Relaxed surfaces of O3SrTa (Pm-3m)

Miller indices refer to the conventional cell with roughly a = 4.0 Å. A slab's termination, or an adsorbate's site, needn't be the most stable one. Unless it was free, the lattice is the bulk crystal's, which may come from another functional.

A (100) slab with O2 beyond the crystal's formula (O20Sr6Ta6), relaxed in r2SCAN+rVV10:
32
Lattice="4.0212 0 0 0 8.0425 0 0 0 27.4637" pbc="T T F"
Sr 0 0 7.828
O 2.011 1.554 7.848
O 2.011 6.488 7.848
Ta 2.011 2.022 9.627
Ta 2.011 6.021 9.627
O 0 1.961 9.838
O 2.011 4.021 9.79
O 0 6.082 9.838
O 2.011 0 10.08
Sr 0 4.021 11.612
Sr 0 0 11.7
O 2.011 2.087 11.769
O 2.011 5.956 11.769
O 2.011 0 13.732
O 0 2.008 13.732
Ta 2.011 2.028 13.732
O 2.011 4.021 13.732
O 0 6.035 13.732
Ta 2.011 6.015 13.732
O 2.011 2.087 15.695
O 2.011 5.956 15.695
Sr 0 0 15.764
Sr 0 4.021 15.852
O 2.011 0 17.384
O 0 1.961 17.626
O 0 6.082 17.626
O 2.011 4.021 17.674
Ta 2.011 2.022 17.837
Ta 2.011 6.021 17.837
Sr 0 0 19.636
O 2.011 1.554 19.615
O 2.011 6.488 19.615
